Relaxed crystal structures

Y5Rh2Te2 (Cmce), relaxed in r2SCAN+rVV10:
{"group": "Cmce", "cell": {"a": 15.581, "b": 7.74, "c": 7.7}, "sites": [["Y", "4a", 0, 0, 0], ["Y", "16g", 0.1184, 0.1604, 0.3412], ["Rh", "8f", 0, 0.1391, 0.6379], ["Te", "8d", 0.2091, 0, 0]]}

RhTe (P21/c), relaxed in r2SCAN+rVV10:
{"group": "P2_1/c", "cell": {"a": 4.417, "b": 6.531, "c": 5.764, "beta": 104.5}, "sites": [["Rh", "4e", 0.1525, 0.2059, 0.051], ["Te", "4e", 0.2729, 0.5699, 0.2424]]}

Y6RhTe5 (C2/m), relaxed in r2SCAN+rVV10:
{"group": "C2/m", "cell": {"a": 7.548, "b": 13.016, "c": 7.493, "beta": 109.51}, "sites": [["Y", "4i", 0.2824, 0, 0.2332], ["Y", "8j", 0.2198, 0.352, 0.2215], ["Rh", "2b", 0, 0.5, 0], ["Te", "2c", 0, 0, 0.5], ["Te", "4g", 0, 0.164, 0], ["Te", "4h", 0, 0.3195, 0.5]]}

RhTe2 (C2/m), relaxed in r2SCAN+rVV10:
{"group": "C2/m", "cell": {"a": 20.007, "b": 4.003, "c": 5.332, "beta": 90.32}, "sites": [["Rh", "2a", 0, 0, 0], ["Rh", "4i", 0.3407, 0, 0.5075], ["Te", "4i", 0.1207, 0, 0.2084], ["Te", "4i", 0.2185, 0, 0.7418], ["Te", "4i", 0.4558, 0, 0.2823]]}

RhTe2 (Pnma), relaxed in r2SCAN+rVV10:
{"group": "Pnma", "cell": {"a": 13.494, "b": 3.985, "c": 5.317}, "sites": [["Rh", "4c", 0.8661, 0.25, 0.9836], ["Te", "4c", 0.0499, 0.25, 0.7582], ["Te", "4c", 0.1932, 0.25, 0.2992]]}
